Relaxed structures from a DFT study of interstitial Al in AlN (P63mc)

They can include metastable forms, forms that only their symmetry keeps from distorting, and reference structures, such as a clean host or a free molecule. Many lattices were held, and may come from another functional. Learned potentials proposed many of the starting structures, and made any amorphous part.

A supercell with the defect (81 Al and 80 N atoms, charge +1), relaxed in r2SCAN:
161
Lattice="-12.4285 0 0 6.2142 -5.3817 9.9579 -1.5536 13.4542 0" pbc="T T T"
Al -6.215 1.796 0.003
Al -10.891 4.43 0.008
Al -1.537 4.43 0.01
Al -7.768 4.489 0.001
Al -4.659 4.487 0.001
Al -12.429 7.151 0.007
Al -9.331 7.164 0.003
Al -6.211 7.181 0.001
Al -10.887 9.866 0
Al -7.768 9.87 0.002
Al 0 0.243 1.359
N -7.78 -0.884 1.895
N -4.651 -0.884 1.896
N -10.945 -0.805 1.939
N -1.482 -0.807 1.939
N -9.301 1.805 1.903
N -6.215 1.801 1.902
N -3.128 1.805 1.905
N -10.892 4.444 1.911
N -1.539 4.445 1.914
N -7.767 4.489 1.901
N -4.661 4.486 1.901
N -9.334 7.174 1.905
N -6.208 7.188 1.904
N -3.097 7.159 1.893
N -0.003 7.158 1.9
N -10.897 9.888 1.902
N -7.77 9.875 1.904
N -4.641 9.89 1.9
N -1.549 9.857 1.886
N -0.001 1.706 2.445
Al -7.744 0.907 2.495
Al -4.685 0.907 2.497
Al -9.31 3.604 2.498
Al -6.213 3.595 2.489
Al -3.12 3.604 2.504
Al -10.884 6.255 2.481
Al -7.767 6.284 2.47
Al -4.656 6.278 2.478
Al -1.551 6.255 2.491
Al -3.103 8.945 2.47
Al -0.002 8.942 2.479
Al -9.329 8.975 2.474
Al -6.21 8.983 2.477
Al -10.886 11.682 2.472
Al -7.769 11.668 2.481
Al -4.65 11.683 2.471
Al -0.002 3.577 2.575
Al -1.552 11.543 2.615
Al -10.69 0.992 2.781
Al -1.739 0.992 2.782
N -9.336 -1.773 4.36
N -6.214 -1.785 4.384
N -3.094 -1.771 4.359
N -7.762 0.905 4.396
N -4.664 0.904 4.397
N -9.323 3.578 4.399
N -6.208 3.584 4.388
N -3.107 3.579 4.409
N -7.766 6.269 4.364
N -4.648 6.272 4.372
N -1.558 6.272 4.391
N 1.546 6.267 4.375
N -9.328 8.974 4.381
N -6.207 8.977 4.383
N -3.09 8.963 4.36
N -0.016 8.959 4.366
N 0 -1.801 4.457
N -0.003 3.623 4.468
N -1.627 0.889 4.591
N 1.626 0.889 4.589
Al -9.327 7.157 4.924
Al -6.207 7.159 4.923
Al -7.768 9.873 4.947
Al -4.63 9.882 4.914
Al 1.525 9.879 4.916
Al -7.774 -0.892 4.971
Al -4.654 -0.891 4.972
Al -6.213 1.796 4.992
Al -0.001 1.807 4.994
Al -7.762 4.477 4.964
Al -4.662 4.487 4.981
Al -1.563 4.494 5.018
Al 1.56 4.49 5.008
Al -3.105 7.174 4.97
Al -0.002 7.166 4.971
Al -1.553 9.836 5.011
Al -1.57 -0.918 5.064
Al 1.569 -0.918 5.063
Al -9.262 1.818 5.085
Al -3.166 1.819 5.089
N -3.047 -3.554 6.781
N 3.05 -3.556 6.784
N -9.331 7.143 6.813
N -6.203 7.144 6.811
N -6.214 -3.601 6.872
N 0.001 -3.595 6.891
N -7.777 -0.902 6.867
N -4.651 -0.901 6.868
N -1.55 -0.906 6.934
N 1.551 -0.908 6.933
N -6.212 1.778 6.89
N -0.001 1.798 6.905
N -7.763 4.458 6.853
N -4.662 4.477 6.881
N -1.566 4.489 6.912
N 1.562 4.479 6.902
N -3.108 7.179 6.873
N -0.001 7.175 6.874
N -3.132 1.803 6.956
N 3.132 1.798 6.951
Al -6.125 8.958 7.273
Al 3.02 8.956 7.275
Al -6.214 -1.777 7.422
Al -7.765 6.255 7.38
Al -4.653 6.269 7.446
Al -3.105 -1.804 7.478
Al 0 -1.807 7.504
Al 3.106 -1.805 7.478
Al -7.756 0.88 7.5
Al -4.67 0.881 7.504
Al -1.553 0.902 7.486
Al 1.552 0.901 7.483
Al -6.213 3.575 7.469
Al -3.115 3.598 7.508
Al -0.002 3.588 7.479
Al 3.116 3.593 7.495
Al -1.556 6.285 7.475
Al 1.545 6.271 7.453
Al -3.106 8.972 7.465
Al -0.001 8.971 7.465
N -4.478 -4.475 9.106
N 4.479 -4.478 9.109
N -6.214 -1.865 9.332
N -7.765 6.228 9.27
N -1.535 -4.482 9.367
N 1.535 -4.481 9.367
Al -6.213 -3.757 9.403
N -3.102 -1.797 9.375
N 0 -1.795 9.392
N 3.104 -1.798 9.375
N -4.67 0.856 9.395
N -1.553 0.902 9.387
N 1.553 0.897 9.381
N 4.673 0.854 9.39
N -6.212 3.566 9.372
N -3.116 3.589 9.4
N 0.002 3.596 9.382
N 3.113 3.579 9.388
N -4.663 6.275 9.359
N -1.555 6.283 9.376
N 1.555 6.279 9.364
Al -6.224 7.225 9.763
Al 3.119 7.222 9.764
Al -3.084 -3.587 9.932
Al 3.085 -3.588 9.933
Al 4.667 4.475 9.935
Al -3.108 7.184 9.947
Al -0.001 7.185 9.949
Al 3.116 1.773 9.953
Al 1.561 4.486 9.954
